Relaxed structures from a DFT study of HCOOH adsorbed on Ru(0001) precovered with 1.3 PhEt per nm²

They can include metastable forms and reference structures, such as a clean host or a free molecule. Learned potentials proposed many of the starting structures, and made any amorphous part.

A slab (C17H22O2Ru100), relaxed in rev-vdW-DF2 with the first 50 atoms held:
141
Lattice="13.5531 0 0 -6.7765 11.7373 0 0 0 25" pbc="T T F"
Ru 0 1.565 6
Ru 2.711 1.565 6
Ru 5.421 1.565 6
Ru 8.132 1.565 6
Ru 10.842 1.565 6
Ru -1.355 3.912 6
Ru 1.355 3.912 6
Ru 4.066 3.912 6
Ru 6.777 3.912 6
Ru 9.487 3.912 6
Ru -2.711 6.26 6
Ru 0 6.26 6
Ru 2.711 6.26 6
Ru 5.421 6.26 6
Ru 8.132 6.26 6
Ru -4.066 8.607 6
Ru -1.355 8.607 6
Ru 1.355 8.607 6
Ru 4.066 8.607 6
Ru 6.776 8.607 6
Ru -5.421 10.955 6
Ru -2.711 10.955 6
Ru 0 10.955 6
Ru 2.711 10.955 6
Ru 5.421 10.955 6
Ru 1.355 0.782 8.138
Ru 4.066 0.782 8.138
Ru 6.777 0.782 8.138
Ru 9.487 0.782 8.138
Ru 12.198 0.782 8.138
Ru 0 3.13 8.138
Ru 2.711 3.13 8.138
Ru 5.421 3.13 8.138
Ru 8.132 3.13 8.138
Ru 10.843 3.13 8.138
Ru -1.355 5.477 8.138
Ru 1.355 5.477 8.138
Ru 4.066 5.477 8.138
Ru 6.777 5.477 8.138
Ru 9.487 5.477 8.138
Ru -2.711 7.825 8.138
Ru 0 7.825 8.138
Ru 2.711 7.825 8.138
Ru 5.421 7.825 8.138
Ru 8.132 7.825 8.138
Ru -4.066 10.172 8.138
Ru -1.355 10.172 8.138
Ru 1.355 10.172 8.138
Ru 4.066 10.172 8.138
Ru 6.777 10.172 8.138
Ru 0.001 6.263 10.244
Ru -0.001 1.562 10.288
Ru 2.709 1.562 10.285
Ru 5.429 1.568 10.282
Ru 8.134 1.567 10.274
Ru 10.843 1.565 10.284
Ru -1.347 3.914 10.275
Ru 1.353 3.914 10.267
Ru 4.063 3.916 10.251
Ru 6.779 3.911 10.286
Ru 9.486 3.918 10.253
Ru -2.712 6.264 10.278
Ru 2.705 6.26 10.278
Ru 5.423 6.253 10.284
Ru 8.132 6.254 10.29
Ru -4.07 8.614 10.296
Ru -1.358 8.613 10.262
Ru 1.354 8.603 10.273
Ru 4.067 8.607 10.277
Ru 6.778 8.602 10.265
Ru -5.42 10.958 10.257
Ru -2.708 10.96 10.277
Ru 0.002 10.955 10.262
Ru 2.708 10.953 10.277
Ru 5.421 10.961 10.277
Ru 4.124 0.809 12.348
Ru 6.797 0.78 12.336
Ru 9.491 0.779 12.341
Ru -0.004 3.124 12.346
Ru 2.749 3.137 12.319
Ru 5.412 3.122 12.324
Ru 8.153 3.11 12.336
Ru 10.814 3.109 12.328
Ru 4.087 5.457 12.321
Ru 9.48 5.471 12.325
Ru -2.725 7.823 12.333
Ru 5.367 7.814 12.316
Ru 8.153 7.802 12.338
Ru -1.319 10.189 12.322
Ru 1.36 10.207 12.331
Ru 4.022 10.164 12.328
Ru 1.361 0.805 12.375
Ru 12.151 0.817 12.353
Ru -1.382 5.46 12.366
Ru 1.402 5.452 12.412
Ru 6.778 5.468 12.411
Ru 2.753 7.843 12.35
Ru 0.001 7.86 12.371
Ru 6.74 10.133 12.392
Ru -4.033 10.165 12.395
H 4.292 1.035 14.429
H 6.715 3.36 14.373
C 0.078 4.766 14.425
C 1.329 6.889 14.437
C 7.863 9.41 14.442
C -6.687 11.667 14.439
C 1.402 0.533 14.528
C 1.355 5.446 14.549
C -1.18 5.483 14.512
C -1.152 6.921 14.485
C 0.094 7.644 14.512
C 6.695 10.242 14.537
O 6.768 5.755 14.601
C -4.364 9.994 14.566
C -4.207 11.41 14.626
H 12.777 0.559 14.698
H 0.055 3.7 14.711
H 2.253 7.423 14.718
H 7.757 8.348 14.714
H -2.065 7.452 14.786
H -1.533 10.41 14.812
H 2.586 3.726 14.929
H -2.05 4.972 14.931
H 5.756 9.836 14.919
H 1.475 1.523 14.99
H 3.442 5.267 15.002
H 0.124 8.644 14.951
H -3.574 9.358 14.968
C 3.838 0.299 15.164
C 2.49 4.774 15.285
O 6.675 3.614 15.379
C 6.712 4.915 15.508
C -1.845 11.09 15.631
H -0.95 11.656 15.927
H 3.546 0.977 15.989
H -2.174 10.477 16.485
H 6.685 5.24 16.562
C 2.307 4.802 16.807
H 1.379 4.29 17.104
H 2.253 5.837 17.178
H 3.147 4.301 17.312

A slab (C17H22O2Ru100), relaxed in rev-vdW-DF2 with the first 50 atoms held:
141
Lattice="13.5531 0 0 -6.7765 11.7373 0 0 0 25" pbc="T T F"
Ru 0 1.565 6
Ru 2.711 1.565 6
Ru 5.421 1.565 6
Ru 8.132 1.565 6
Ru 10.842 1.565 6
Ru -1.355 3.912 6
Ru 1.355 3.912 6
Ru 4.066 3.912 6
Ru 6.777 3.912 6
Ru 9.487 3.912 6
Ru -2.711 6.26 6
Ru 0 6.26 6
Ru 2.711 6.26 6
Ru 5.421 6.26 6
Ru 8.132 6.26 6
Ru -4.066 8.607 6
Ru -1.355 8.607 6
Ru 1.355 8.607 6
Ru 4.066 8.607 6
Ru 6.776 8.607 6
Ru -5.421 10.955 6
Ru -2.711 10.955 6
Ru 0 10.955 6
Ru 2.711 10.955 6
Ru 5.421 10.955 6
Ru 1.355 0.782 8.138
Ru 4.066 0.782 8.138
Ru 6.777 0.782 8.138
Ru 9.487 0.782 8.138
Ru 12.198 0.782 8.138
Ru 0 3.13 8.138
Ru 2.711 3.13 8.138
Ru 5.421 3.13 8.138
Ru 8.132 3.13 8.138
Ru 10.843 3.13 8.138
Ru -1.355 5.477 8.138
Ru 1.355 5.477 8.138
Ru 4.066 5.477 8.138
Ru 6.777 5.477 8.138
Ru 9.487 5.477 8.138
Ru -2.711 7.825 8.138
Ru 0 7.825 8.138
Ru 2.711 7.825 8.138
Ru 5.421 7.825 8.138
Ru 8.132 7.825 8.138
Ru -4.066 10.172 8.138
Ru -1.355 10.172 8.138
Ru 1.355 10.172 8.138
Ru 4.066 10.172 8.138
Ru 6.777 10.172 8.138
Ru 6.775 8.605 10.243
Ru -0.003 10.955 10.245
Ru -0.002 1.567 10.26
Ru 2.711 1.566 10.286
Ru 5.421 1.561 10.28
Ru 8.135 1.561 10.272
Ru 10.845 1.57 10.293
Ru -1.355 3.91 10.281
Ru 1.351 3.909 10.276
Ru 4.064 3.916 10.281
Ru 6.776 3.911 10.279
Ru 9.491 3.911 10.285
Ru -2.713 6.256 10.262
Ru 0.002 6.254 10.279
Ru 2.714 6.258 10.266
Ru 5.425 6.263 10.274
Ru 8.128 6.262 10.27
Ru -4.063 8.61 10.261
Ru -1.35 8.602 10.275
Ru 1.351 8.6 10.277
Ru 4.067 8.606 10.264
Ru -5.414 10.951 10.274
Ru -2.705 10.957 10.292
Ru 2.709 10.959 10.291
Ru 5.422 10.951 10.281
Ru 1.362 0.815 12.33
Ru 9.521 0.772 12.343
Ru 12.204 0.791 12.322
Ru 0.023 3.126 12.334
Ru 2.711 3.128 12.343
Ru 5.405 3.171 12.33
Ru 8.12 3.179 12.321
Ru 6.781 5.436 12.347
Ru -1.356 5.498 12.334
Ru 1.358 5.476 12.337
Ru 4.035 5.452 12.332
Ru 9.51 5.477 12.324
Ru -2.703 7.784 12.325
Ru 0.001 7.764 12.345
Ru 2.697 7.785 12.322
Ru -4.058 10.185 12.337
Ru 4.068 10.179 12.337
Ru 4.019 0.811 12.355
Ru 6.778 0.834 12.418
Ru 10.843 3.13 12.417
Ru 5.38 7.797 12.41
Ru 8.163 7.807 12.365
Ru 1.38 10.149 12.367
Ru -1.377 10.15 12.368
Ru 6.786 10.204 12.372
C 8.035 0.043 14.425
C 5.572 0.066 14.444
H -2.715 5.234 14.385
C 6.701 7.164 14.435
C 5.446 9.285 14.432
C 5.424 7.838 14.548
C 7.958 7.881 14.505
C 7.925 9.324 14.476
C 0.005 9.635 14.484
C 6.679 10.04 14.517
C 1.265 10.331 14.509
C -1.241 10.355 14.511
C 6.811 0.807 14.558
O 10.789 2.844 14.606
H 4.651 0.602 14.728
H 8.969 0.56 14.706
H 6.722 6.098 14.718
H 4.526 9.818 14.724
H -0.005 8.578 14.781
H -4.72 9.867 14.774
H 7.699 2.726 14.926
H 8.823 7.379 14.946
H 6.655 11.049 14.935
H 5.934 2.711 15.017
H 4.245 6.101 15.003
H 3.328 7.606 14.966
H 2.131 9.834 14.953
H -2.116 9.872 14.952
C 6.836 2.129 15.288
C 4.294 7.169 15.295
O -2.762 4.984 15.39
C 10.767 3.682 15.516
H 10.718 3.355 16.569
C 6.918 1.955 16.81
C 4.442 7.295 16.817
H 7.828 1.404 17.096
H 4.459 8.352 17.127
H 6.051 1.393 17.19
H 5.379 6.83 17.16
H 6.936 2.932 17.315
H 3.606 6.801 17.332

A slab (C17H22O2Ru100), relaxed in rev-vdW-DF2 with the first 50 atoms held:
141
Lattice="13.5531 0 0 -6.7765 11.7373 0 0 0 25" pbc="T T F"
Ru 0 1.565 6
Ru 2.711 1.565 6
Ru 5.421 1.565 6
Ru 8.132 1.565 6
Ru 10.842 1.565 6
Ru -1.355 3.912 6
Ru 1.355 3.912 6
Ru 4.066 3.912 6
Ru 6.777 3.912 6
Ru 9.487 3.912 6
Ru -2.711 6.26 6
Ru 0 6.26 6
Ru 2.711 6.26 6
Ru 5.421 6.26 6
Ru 8.132 6.26 6
Ru -4.066 8.607 6
Ru -1.355 8.607 6
Ru 1.355 8.607 6
Ru 4.066 8.607 6
Ru 6.776 8.607 6
Ru -5.421 10.955 6
Ru -2.711 10.955 6
Ru 0 10.955 6
Ru 2.711 10.955 6
Ru 5.421 10.955 6
Ru 1.355 0.782 8.138
Ru 4.066 0.782 8.138
Ru 6.777 0.782 8.138
Ru 9.487 0.782 8.138
Ru 12.198 0.782 8.138
Ru 0 3.13 8.138
Ru 2.711 3.13 8.138
Ru 5.421 3.13 8.138
Ru 8.132 3.13 8.138
Ru 10.843 3.13 8.138
Ru -1.355 5.477 8.138
Ru 1.355 5.477 8.138
Ru 4.066 5.477 8.138
Ru 6.777 5.477 8.138
Ru 9.487 5.477 8.138
Ru -2.711 7.825 8.138
Ru 0 7.825 8.138
Ru 2.711 7.825 8.138
Ru 5.421 7.825 8.138
Ru 8.132 7.825 8.138
Ru -4.066 10.172 8.138
Ru -1.355 10.172 8.138
Ru 1.355 10.172 8.138
Ru 4.066 10.172 8.138
Ru 6.777 10.172 8.138
Ru 8.128 1.567 10.241
Ru 0.003 1.559 10.273
Ru 2.713 1.557 10.272
Ru 5.427 1.568 10.279
Ru 10.839 1.566 10.278
Ru -1.354 3.915 10.287
Ru 1.362 3.909 10.279
Ru 4.068 3.915 10.289
Ru 6.78 3.913 10.268
Ru 9.493 3.903 10.279
Ru -2.711 6.261 10.279
Ru -0.003 6.266 10.272
Ru 2.713 6.266 10.255
Ru 5.421 6.26 10.286
Ru 8.13 6.259 10.261
Ru -4.066 8.607 10.277
Ru -1.356 8.609 10.284
Ru 1.357 8.604 10.294
Ru 4.07 8.602 10.282
Ru 6.785 8.602 10.291
Ru 2.707 10.95 10.259
Ru -5.415 10.956 10.259
Ru -2.711 10.955 10.262
Ru 0.006 10.952 10.274
Ru 5.423 10.959 10.26
Ru 12.216 0.734 12.347
Ru 4.026 0.769 12.331
Ru -0.001 3.123 12.345
Ru 2.753 3.093 12.333
Ru 5.415 3.126 12.344
Ru 10.852 3.173 12.345
Ru -1.407 5.483 12.332
Ru 6.808 5.496 12.322
Ru 9.496 5.518 12.33
Ru -2.709 7.822 12.34
Ru 8.158 7.821 12.336
Ru -4.057 10.176 12.339
Ru -1.379 10.151 12.329
Ru 1.346 10.166 12.337
Ru 4.078 10.175 12.311
Ru 6.787 10.153 12.317
Ru 1.351 0.783 12.413
Ru 6.745 0.764 12.367
Ru 9.501 0.759 12.363
Ru 8.14 3.176 12.405
Ru 1.32 5.466 12.364
Ru 4.09 5.467 12.372
Ru 5.474 7.844 12.357
Ru -0.046 7.854 12.361
Ru 2.717 7.867 12.394
O 12.741 0.581 14.347
C 0.424 1.115 14.323
H 5.866 7.851 14.347
C 6.872 2.333 14.426
C 9.336 2.382 14.426
C 2.653 4.88 14.442
C 1.317 6.956 14.417
C 8.151 0.207 14.481
C 6.882 0.888 14.514
C 9.394 0.935 14.503
O 0.27 2.62 14.489
C 8.091 3.114 14.542
C 1.368 5.521 14.507
C 3.877 5.651 14.53
C 3.795 7.098 14.615
C 2.522 7.743 14.567
H 5.934 2.835 14.718
H 10.25 2.932 14.709
H 2.698 3.817 14.716
H 0.363 7.448 14.676
H 4.356 9.901 14.8
H 1.388 10.888 14.782
H 6.014 0.376 14.935
H 10.293 0.475 14.924
H -0.613 2.711 14.912
H 0.514 4.971 14.903
H 7.198 5.027 14.928
H 8.958 5.017 15.026
H 4.746 5.173 14.991
H 2.424 8.752 14.967
C 5.013 7.843 15.108
H 1.065 0.787 15.166
C 8.059 4.426 15.289
C 4.804 9.268 15.593
H 5.766 9.736 15.844
H 5.479 7.23 15.904
H 4.15 9.306 16.478
C 7.972 4.236 16.808
H 7.061 3.684 17.088
H 8.837 3.667 17.183
H 7.956 5.208 17.324

A slab (C17H22O2Ru100), relaxed in rev-vdW-DF2 with the first 50 atoms held:
141
Lattice="13.5531 0 0 -6.7765 11.7373 0 0 0 25" pbc="T T F"
Ru 0 1.565 6
Ru 2.711 1.565 6
Ru 5.421 1.565 6
Ru 8.132 1.565 6
Ru 10.842 1.565 6
Ru -1.355 3.912 6
Ru 1.355 3.912 6
Ru 4.066 3.912 6
Ru 6.777 3.912 6
Ru 9.487 3.912 6
Ru -2.711 6.26 6
Ru 0 6.26 6
Ru 2.711 6.26 6
Ru 5.421 6.26 6
Ru 8.132 6.26 6
Ru -4.066 8.607 6
Ru -1.355 8.607 6
Ru 1.355 8.607 6
Ru 4.066 8.607 6
Ru 6.776 8.607 6
Ru -5.421 10.955 6
Ru -2.711 10.955 6
Ru 0 10.955 6
Ru 2.711 10.955 6
Ru 5.421 10.955 6
Ru 1.355 0.782 8.138
Ru 4.066 0.782 8.138
Ru 6.777 0.782 8.138
Ru 9.487 0.782 8.138
Ru 12.198 0.782 8.138
Ru 0 3.13 8.138
Ru 2.711 3.13 8.138
Ru 5.421 3.13 8.138
Ru 8.132 3.13 8.138
Ru 10.843 3.13 8.138
Ru -1.355 5.477 8.138
Ru 1.355 5.477 8.138
Ru 4.066 5.477 8.138
Ru 6.777 5.477 8.138
Ru 9.487 5.477 8.138
Ru -2.711 7.825 8.138
Ru 0 7.825 8.138
Ru 2.711 7.825 8.138
Ru 5.421 7.825 8.138
Ru 8.132 7.825 8.138
Ru -4.066 10.172 8.138
Ru -1.355 10.172 8.138
Ru 1.355 10.172 8.138
Ru 4.066 10.172 8.138
Ru 6.777 10.172 8.138
Ru -0.002 6.262 10.243
Ru 5.423 10.955 10.246
Ru 0.001 1.556 10.292
Ru 2.711 1.561 10.286
Ru 5.42 1.57 10.273
Ru 8.127 1.569 10.283
Ru 10.836 1.566 10.272
Ru -1.355 3.909 10.262
Ru 1.35 3.907 10.273
Ru 4.065 3.915 10.254
Ru 6.775 3.913 10.287
Ru 9.487 3.918 10.255
Ru -2.708 6.262 10.277
Ru 2.708 6.26 10.278
Ru 5.425 6.255 10.291
Ru 8.129 6.258 10.287
Ru -4.07 8.608 10.281
Ru -1.352 8.603 10.273
Ru 1.352 8.606 10.263
Ru 4.074 8.607 10.291
Ru 6.772 8.609 10.274
Ru -5.426 10.957 10.282
Ru -2.703 10.956 10.279
Ru -0.005 10.953 10.265
Ru 2.707 10.961 10.277
Ru 1.4 0.809 12.35
Ru 4.076 0.788 12.341
Ru 6.777 0.782 12.339
Ru 9.438 0.816 12.343
Ru 0.011 3.112 12.335
Ru 2.739 3.106 12.331
Ru 5.401 3.112 12.334
Ru 8.156 3.115 12.333
Ru 10.803 3.145 12.322
Ru 4.078 5.468 12.323
Ru 9.482 5.458 12.325
Ru -2.743 7.843 12.346
Ru 2.715 7.816 12.334
Ru 5.395 7.798 12.346
Ru 8.184 7.812 12.324
Ru -4.021 10.161 12.333
Ru -1.357 10.213 12.329
Ru 1.331 10.209 12.319
Ru 12.191 0.808 12.367
Ru -1.38 5.456 12.367
Ru 1.382 5.454 12.366
Ru 6.781 5.47 12.414
Ru 0.003 7.877 12.416
Ru 4.034 10.162 12.362
Ru 6.835 10.15 12.45
H 6.793 3.343 14.385
C -1.223 7.063 14.432
C 1.24 7.089 14.434
C 5.465 9.425 14.4
C 12.341 0.556 14.506
C 0.033 4.922 14.477
C -1.231 5.616 14.506
C 1.278 5.641 14.511
C 4.227 10.18 14.498
C 6.781 11.495 14.473
C 4.297 11.616 14.482
O 6.763 5.742 14.599
C 0 7.832 14.553
C 6.758 10.057 14.598
H -2.157 7.579 14.713
H 2.162 7.619 14.724
H 5.409 8.355 14.674
H -3.925 10.262 14.691
H 0.932 0.276 14.755
H 10.179 0.443 14.78
H 0.049 3.865 14.775
H 12.392 1.555 14.948
H -2.102 5.117 14.938
H 2.163 5.158 14.932
H 7.964 8.304 14.901
H 3.351 9.7 14.942
H -0.914 9.724 14.994
H 0.847 9.762 14.975
C -0.018 9.147 15.296
O 6.793 3.603 15.386
C 7.793 9.283 15.398
C 6.773 4.903 15.508
C -4.43 9.979 15.64
H -3.739 9.313 16.178
H -4.543 10.9 16.232
H 7.335 9.043 16.379
H 6.765 5.232 16.561
C 0.001 8.959 16.819
H 0.904 8.418 17.14
H -0.873 8.381 17.155
H -0.015 9.932 17.331
